Relaxed surfaces of TcNb5Ni2B6 (Cm)

Miller indices refer to the conventional cell with roughly a = 8.6 Å, b = 3.2 Å, c = 11.5 Å, beta = 108.4°. A slab's termination, or an adsorbate's site, needn't be the most stable one. Unless it was free, the lattice is the bulk crystal's, which may come from another functional.

A (001) slab (6 B, 5 Nb, 2 Ni and 1 Tc atoms), relaxed in r2SCAN with the first 6 atoms held:
14
Lattice="3.2436 0 0 -1.6218 4.3183 0 0 0 24.5716" pbc="T T F"
B 0 1.974 10.162
Nb 1.622 3.748 10.16
Nb 1.622 1.244 11.773
B 0 3.017 11.787
B 0 1.994 13.364
Nb 1.622 3.744 13.386
Ni 1.622 3.635 7.523
Nb 1.622 1.221 8.576
B 0 2.976 8.609
Ni 1.622 1.285 14.532
B 0 0.595 15.582
Tc 0 3.109 15.707
B 1.622 3.866 17.017
Nb 1.622 1.178 17.139

A (11-4) slab (30 B, 25 Nb, 10 Ni and 5 Tc atoms), relaxed in r2SCAN with the first 20 atoms held:
70
Lattice="4.6128 0 0 -1.2483 15.4175 0 0 0 24.3594" pbc="T T F"
B 0.665 2.794 10.41
B -0.54 8.342 10.399
B 0.619 12.749 10.505
B 3.871 4.842 11.699
B -0.79 14.725 11.722
B 0.436 9.237 11.804
Nb 1.738 1.295 11.932
Nb 0.55 6.832 11.917
Nb 1.687 11.262 12.035
Ni 4.014 2.729 12.118
Ni -0.648 12.675 12.203
Nb 1.668 4.19 12.327
Nb 2.818 8.597 12.429
Tc 1.673 14.1 12.405
B 4.138 0.654 12.565
B 2.932 6.203 12.554
B -0.522 10.609 12.66
B 2.731 2.702 13.854
B 2.682 12.585 13.876
B 3.908 7.097 13.959
B 1.636 9.054 7.515
B 2.869 3.474 7.578
Nb 2.791 11.125 7.625
B 2.757 13.51 7.555
Nb 4.081 5.466 7.698
Nb 0.573 0.129 7.812
Ni 1.662 6.978 7.862
Ni 2.845 1.501 7.969
B 1.855 4.837 8.041
Nb -0.664 8.445 7.993
B 1.699 14.83 7.993
B 0.616 10.453 8.105
Nb 0.455 12.848 8.135
Tc 0.511 2.971 8.245
B 1.588 1.434 9.593
B 0.396 6.989 9.55
B 1.584 11.373 9.638
Nb 1.703 8.973 9.791
Nb 2.884 3.415 9.865
Nb 2.825 13.415 9.881
Ni 0.565 4.907 9.969
Ni 0.518 14.819 10.019
Nb 2.802 6.312 10.141
Nb -0.654 10.732 10.235
Tc 4.1 0.764 10.259
Nb 4.025 4.688 14.105
Nb -0.639 14.579 14.103
Nb 0.554 9.155 14.21
Ni 2.865 0.574 14.305
Ni 2.799 10.546 14.341
Nb 0.521 2.046 14.461
Tc 0.53 11.986 14.457
Nb 1.667 6.461 14.567
B 1.785 4.066 14.718
B 1.77 13.929 14.7
B 2.952 8.458 14.796
B 1.544 0.557 16.189
Nb 2.887 2.538 16.196
B 2.754 4.969 16.216
Nb 2.854 12.435 16.221
B 1.568 10.458 16.33
Nb -0.564 7.028 16.355
Tc -0.601 9.954 16.415
Ni 0.505 13.866 16.355
Ni 1.75 8.424 16.488
Nb 2.704 15.324 16.647
Nb 0.574 4.312 16.73
B 0.562 11.833 16.702
B 0.575 1.91 16.778
B 1.746 6.343 16.845

A (20-1) slab (18 B, 15 Nb, 6 Ni and 3 Tc atoms), relaxed in r2SCAN with the first 14 atoms held:
42
Lattice="3.2436 0 0 1.6218 10.9608 0 0 0 26.8103" pbc="T T F"
B 1.622 1.098 11.7
Nb 3.244 8.178 12.012
Nb 3.244 4.986 12.218
Ni 3.244 2.257 12.392
Nb 1.622 10.549 12.552
B 1.622 6.639 12.849
B 1.622 3.444 13.064
B 1.622 8.265 13.754
B 1.622 5.081 13.989
Tc 1.622 1.221 14.328
Ni 3.244 9.513 14.441
Nb 3.244 6.749 14.619
Nb 3.244 3.529 14.812
B 1.622 10.714 15.11
Nb 1.622 7.844 7.709
B 3.244 0.77 7.828
Nb 1.622 4.732 7.931
Ni 1.622 1.958 8.135
Nb 3.244 10.223 8.224
B 3.244 6.328 8.582
B 3.244 3.203 8.696
B 3.244 7.972 9.395
B 3.244 4.82 9.641
Tc 3.244 0.979 10.06
Ni 1.622 9.221 10.123
Nb 1.622 6.48 10.307
Nb 1.622 3.267 10.478
B 3.244 10.453 10.773
B 3.244 1.345 16.02
Nb 1.622 8.43 16.372
Nb 1.622 5.261 16.544
Ni 1.622 2.542 16.688
Nb 3.244 10.764 16.834
B 3.244 6.899 17.223
B 3.244 3.757 17.386
B 3.244 8.524 18.141
B 3.244 5.364 18.294
Tc 3.244 1.538 18.524
Ni 1.622 9.886 18.8
Nb 1.622 7.007 18.905
B 1.622 0.265 19.133
Nb 1.622 3.743 19.052

A (100) slab (18 B, 15 Nb, 6 Ni and 3 Tc atoms), relaxed in r2SCAN with the first 14 atoms held:
42
Lattice="3.2436 0 0 0 11.5327 0 0 0 26.7171" pbc="T T F"
Ni 1.622 10.227 11.486
Ni 0 6.025 12.002
Nb 1.622 1.29 12.345
B 0 11.076 12.554
Tc 0 8.541 12.895
B 1.622 6.888 13.072
Nb 1.622 4.328 13.347
B 0 2.587 13.548
B 0 0.716 14.023
Nb 1.622 10.501 14.206
B 1.622 8.043 14.508
Nb 0 6.325 14.734
B 0 3.757 14.995
Nb 1.622 2.028 15.231
Ni 0 0.003 7.584
Ni 1.622 7.487 8.049
Nb 0 2.663 8.288
B 1.622 0.95 8.423
B 0 8.372 8.922
Tc 1.622 10.001 8.899
Nb 0 5.665 9.184
B 1.622 3.913 9.464
B 1.622 2.112 9.897
Nb 0 0.344 10.127
B 0 9.408 10.401
Nb 1.622 7.669 10.623
B 1.622 5.138 10.837
Nb 0 3.399 11.127
Ni 0 8.863 15.593
Ni 1.622 4.653 16.101
Nb 0 11.446 16.47
B 1.622 9.695 16.707
Tc 1.622 7.219 16.981
B 0 5.476 17.107
Nb 0 2.975 17.494
B 1.622 1.183 17.622
B 1.622 10.876 18.15
Nb 0 9.115 18.27
B 0 6.665 18.436
Nb 1.622 5.072 18.748
B 1.622 2.314 18.983
Nb 0 0.728 19.273

A (31-1) slab (30 B, 25 Nb, 10 Ni and 5 Tc atoms), relaxed in r2SCAN with the first 20 atoms held:
70
Lattice="6.5053 0 0 -1.6575 10.9554 0 0 0 24.3653" pbc="T T F"
B 4.425 6.552 10.387
B 0.321 10.397 10.448
B 4.398 3.363 10.525
B 1.32 8.2 11.69
B 5.396 1.063 11.772
B 1.307 5.002 11.844
Nb 3.694 8.235 11.921
Nb 1.269 1.084 12.007
Nb 3.697 5.013 12.093
Ni -0.387 9.369 12.15
Ni 3.691 2.247 12.232
Nb -0.391 6.638 12.288
Nb -0.398 3.444 12.448
Tc 2.067 10.538 12.411
B 1.999 6.665 12.537
B 4.401 10.51 12.598
B 1.973 3.476 12.675
B -1.106 8.313 13.84
B 2.97 1.176 13.922
B 5.386 5.115 13.994
B 3.774 0.966 7.599
B -0.256 8.168 7.56
B -0.343 4.844 7.671
Nb 2.057 8.09 7.684
Nb 6.1 0.857 7.837
Nb 2.038 4.814 7.824
Ni 4.47 9.154 7.928
Ni 2.025 1.989 8.002
Nb 4.458 6.406 8
B 0.358 6.46 8.048
Nb 4.458 3.239 8.101
B 2.687 10.345 8.062
B 0.324 3.291 8.21
Tc 0.412 10.251 8.243
B 3.748 8.082 9.541
B 1.309 0.932 9.655
B 3.727 4.899 9.666
Nb -0.384 8.094 9.831
Nb 3.716 0.963 9.91
Nb -0.398 4.92 9.974
Ni 2.081 9.243 10.003
Ni 6.133 2.167 10.053
Nb 2.027 6.518 10.097
Nb 2.024 3.336 10.249
Tc 4.458 10.471 10.297
Nb 1.267 8.336 14.1
Nb 5.37 1.19 14.177
Nb 1.277 5.128 14.279
Ni 3.679 9.431 14.266
Ni 1.244 2.365 14.408
Nb 3.7 6.72 14.411
Tc -0.36 10.644 14.463
Nb 3.672 3.586 14.567
B -0.42 6.769 14.713
B 1.958 10.631 14.711
B -0.455 3.603 14.817
B 2.967 8.397 16.144
Nb -1.181 8.455 16.226
B 0.522 1.267 16.266
Nb 2.936 1.307 16.303
B 2.951 5.227 16.335
Nb 5.361 5.265 16.386
Ni 1.247 9.609 16.378
Tc 3.768 10.726 16.37
Ni 5.348 2.515 16.477
Nb 1.286 6.846 16.574
Nb 1.253 3.607 16.731
B 3.647 6.849 16.707
B -0.511 10.688 16.721
B 3.567 3.58 16.842

A (312) slab (36 B, 30 Nb, 12 Ni and 6 Tc atoms), relaxed in r2SCAN with the first 28 atoms held:
84
Lattice="6.5053 0 0 -2.4298 13.007 0 0 0 24.6229" pbc="T T F"
Nb 2.909 10.976 11.012
Nb 2.92 1.828 11.1
Tc 2.953 6.439 11.083
B -1.226 11.116 11.193
B 5.31 1.975 11.302
B 5.286 6.508 11.26
Ni 0.499 5.296 11.436
Ni 0.493 9.829 11.418
B 4.618 0.186 11.525
B 2.205 4.052 11.617
B 2.198 8.573 11.605
Nb 0.503 0.32 11.736
Nb 4.58 4.197 11.8
Nb 4.576 8.708 11.799
Nb 0.483 12.14 12.823
Nb 0.494 2.993 12.911
Tc 0.527 7.604 12.894
B 2.854 12.281 13.004
B 2.884 3.139 13.113
B 2.86 7.672 13.071
Ni 4.578 6.46 13.247
Ni -1.933 10.993 13.229
B 2.192 1.351 13.336
B -0.221 5.217 13.428
B -0.228 9.738 13.416
Nb 4.582 1.484 13.547
Nb 2.154 5.361 13.611
Nb 2.15 9.872 13.61
Nb 1.222 8.663 7.446
Nb -1.116 12.54 7.518
Tc 1.357 4.139 7.731
B 3.577 8.685 7.686
B 3.671 4.174 7.828
B 1.192 12.585 7.809
Ni 5.387 3.023 7.914
Ni -1.191 7.514 7.909
B 0.598 10.929 7.926
B 0.633 1.748 8.025
B 0.572 6.265 8.02
Nb 2.941 1.884 8.194
Nb 2.914 6.415 8.248
Nb 2.905 10.997 8.16
Nb -1.177 9.828 9.071
Nb 5.356 0.669 9.212
Tc 5.315 5.286 9.255
B 1.204 9.964 9.384
B 1.249 0.818 9.494
B 1.186 5.382 9.483
Ni 2.93 4.13 9.723
Ni 2.888 8.671 9.659
B -1.885 12.036 9.678
B 4.616 2.888 9.8
B 4.603 7.411 9.823
Nb 0.527 3.066 9.995
Nb 0.505 7.559 9.998
Nb 0.492 12.171 9.966
Nb 0.472 0.282 14.637
Nb 4.58 4.141 14.687
Tc 4.615 8.738 14.685
B 2.876 0.45 14.799
B 0.434 8.798 14.85
B 0.459 4.3 14.963
Ni 2.188 7.592 14.984
Ni 2.167 12.177 14.969
B -0.256 2.495 15.155
B 3.854 6.338 15.235
B 3.867 10.887 15.173
Nb 2.144 2.661 15.424
Nb -0.268 6.499 15.519
Nb -0.246 11.018 15.507
Tc 2.218 9.882 16.311
Nb 4.546 1.429 16.472
Nb 2.169 5.339 16.524
B 0.369 1.564 16.611
B 4.424 9.943 16.619
Ni 2.172 0.27 16.726
B 4.482 5.405 16.707
B 3.861 3.747 16.84
Ni -0.229 8.779 16.781
B 1.522 7.749 16.917
B 1.488 12.044 16.909
Nb -0.329 3.787 17.117
Nb 3.853 7.698 17.124
Nb 3.817 12.127 17.136

A (10-1) slab (18 B, 15 Nb, 6 Ni and 3 Tc atoms), relaxed in r2SCAN with the first 14 atoms held:
42
Lattice="3.2436 0 0 0 12.0237 0 0 0 25.94" pbc="T T F"
Nb 1.622 11.856 11.319
Nb 0 9.449 11.665
Nb 1.622 4.321 12.017
Tc 0 1.993 12.392
Nb 0 6.543 13.001
B 1.622 8.312 12.998
B 1.622 10.154 13.26
Ni 0 11.566 13.454
B 1.622 0.903 13.648
B 1.622 2.727 13.912
Ni 0 4.058 14.142
B 1.622 5.407 14.344
B 1.622 7.266 14.621
Nb 0 9.049 14.611
Nb 0 10.135 7.541
Nb 1.622 7.785 7.756
Nb 0 2.402 8.144
Tc 1.622 0.22 8.551
Nb 1.622 4.728 9.001
B 0 6.558 9.062
B 0 8.376 9.336
Ni 1.622 9.762 9.563
B 0 11.118 9.754
B 0 0.96 10.037
Ni 1.622 2.298 10.219
B 0 3.63 10.366
B 0 5.46 10.624
Nb 1.622 7.251 10.677
Nb 0 1.596 15.246
Nb 1.622 11.25 15.598
Nb 0 6.124 15.945
Tc 1.622 3.773 16.35
B 0 10.171 16.916
Nb 1.622 8.377 17.002
B 0 11.972 17.228
Ni 1.622 1.344 17.368
B 0 2.728 17.385
B 0 4.471 17.63
Ni 1.622 5.88 17.977
B 0 7.249 18.083
B 0 9.158 18.44
Nb 1.622 10.806 18.5

A (101) slab (24 B, 20 Nb, 8 Ni and 4 Tc atoms), relaxed in r2SCAN with the first 22 atoms held:
56
Lattice="3.2436 0 0 0 16.4504 0 0 0 27.6111" pbc="T T F"
B 0 2.986 11.606
Ni 1.622 10.344 11.785
B 1.622 14.059 12.12
Tc 0 8.181 12.167
B 1.622 15.918 12.64
Nb 0 5.343 12.658
Ni 1.622 3.218 13.012
B 0 10.549 13.134
Nb 0 1.077 13.332
B 1.622 6.946 13.318
Nb 1.622 12.168 13.823
Nb 0 14.595 13.821
Nb 1.622 9.227 14.28
B 0 3.434 14.369
B 1.622 16.212 14.477
Ni 0 7.119 14.657
Tc 1.622 4.956 15.039
B 0 10.834 14.992
Nb 1.622 2.118 15.529
B 0 12.693 15.512
Ni 0 16.444 15.883
B 1.622 7.324 16.006
B 0 0.607 7.627
Nb 1.622 2.091 8.139
Nb 1.622 15.724 8.519
B 0 9.999 8.87
Ni 0 13.458 8.988
B 0 0.838 9.35
Tc 1.622 11.353 9.381
B 0 2.65 9.804
Nb 1.622 8.569 9.755
Ni 0 6.442 10.215
B 1.622 13.773 10.173
Nb 1.622 4.291 10.417
B 0 10.091 10.597
Nb 0 15.382 10.935
Nb 1.622 1.357 10.972
B 1.622 6.667 11.442
Nb 0 12.441 11.418
B 0 3.735 16.241
Nb 1.622 14.309 16.224
Nb 0 8.959 16.677
Nb 1.622 11.357 16.688
B 1.622 0.178 17.127
Nb 0 6.006 17.155
Ni 1.622 3.872 17.477
B 0 12.99 17.451
Tc 0 1.708 17.84
B 1.622 7.639 17.808
B 1.622 9.449 18.288
Nb 0 15.41 18.431
Ni 1.622 13.222 18.667
B 1.622 0.616 18.799
Nb 0 11.014 19.137
Nb 0 8.176 19.477
B 1.622 9.661 20.005

A (201) slab (18 B, 15 Nb, 6 Ni and 3 Tc atoms), relaxed in r2SCAN with the first 16 atoms held:
42
Lattice="3.2436 0 0 1.6218 13.5337 0 0 0 25.1389" pbc="T T F"
B 3.244 12.967 10.767
B 1.622 1.361 10.881
Nb 3.244 3.081 11.216
Ni 3.244 9.266 11.228
B 3.244 5.604 11.729
Tc 1.622 7.233 12.061
Nb 3.244 0.319 12.315
B 1.622 9.753 12.503
B 1.622 2.038 12.614
Nb 3.244 11.481 12.832
Nb 1.622 4.564 13.142
B 3.244 6.27 13.447
Ni 3.244 2.563 13.939
Nb 3.244 8.704 13.904
B 1.622 10.425 14.258
B 1.622 12.353 14.372
B 3.244 4.105 7.586
Nb 1.622 5.643 7.774
Ni 1.622 11.643 7.916
B 1.622 8.249 8.417
Tc 3.244 9.735 8.689
Nb 1.622 2.955 8.788
B 3.244 12.286 8.998
B 3.244 4.645 9.249
Nb 3.244 0.46 9.325
Nb 3.244 7.108 9.64
B 1.622 8.805 10.076
Nb 1.622 11.218 10.437
Ni 1.622 5.126 10.459
Nb 1.622 0.564 14.693
Ni 1.622 6.714 14.686
B 1.622 3.016 15.141
Tc 3.244 4.704 15.502
Nb 3.244 11.332 15.808
B 3.244 7.118 15.881
B 1.622 13.07 16.093
Nb 1.622 8.833 16.377
Nb 3.244 2.099 16.621
B 1.622 3.783 16.713
Ni 1.622 0.018 17.279
Nb 1.622 6.13 17.32
B 3.244 7.676 17.543

A (10-2) slab (24 B, 20 Nb, 8 Ni and 4 Tc atoms), relaxed in r2SCAN with the first 22 atoms held:
56
Lattice="3.2436 0 0 0 17.4733 0 0 0 25.512" pbc="T T F"
Ni 1.622 15.309 10.74
B 1.622 8.626 11.012
B 0 13.961 11.202
Nb 1.622 0.501 11.407
Tc 0 2.914 11.393
B 1.622 6.841 11.601
B 0 12.197 11.796
Ni 0 5.545 12.027
B 1.622 4.253 12.42
Nb 1.622 10.619 12.594
Nb 0 8.191 12.714
Nb 0 15.98 12.797
Nb 1.622 13.581 12.905
B 1.622 2.505 13.005
Ni 0 1.202 13.443
B 0 11.993 13.716
B 1.622 17.328 13.905
Nb 0 3.868 14.11
Tc 1.622 6.281 14.097
B 0 10.208 14.305
B 1.622 15.564 14.5
Ni 1.622 8.912 14.731
Nb 0 9.174 7.431
Nb 1.622 6.774 7.576
B 1.622 13.241 7.875
Ni 0 11.958 8.033
B 0 5.32 8.415
B 1.622 10.547 8.486
Nb 0 14.668 8.659
Tc 1.622 17.037 8.849
B 0 3.555 9.12
B 1.622 8.796 9.056
Ni 1.622 2.251 9.328
B 0 0.94 9.631
Nb 0 7.271 9.895
Nb 1.622 4.854 9.955
Nb 1.622 12.58 10.098
Nb 0 10.198 10.201
B 0 16.627 10.288
B 0 7.575 15.125
Nb 0 13.978 15.312
Nb 1.622 11.593 15.398
Nb 1.622 1.858 15.565
Nb 0 16.932 15.607
B 0 5.843 15.744
Ni 1.622 4.523 16.153
B 1.622 15.377 16.438
B 0 3.133 16.451
Nb 1.622 7.26 16.746
Tc 0 9.585 16.716
B 1.622 13.599 17.03
B 0 1.395 17.11
Ni 0 12.139 17.45
B 1.622 10.709 17.554
Nb 1.622 17.379 17.943
Nb 0 14.991 18.066
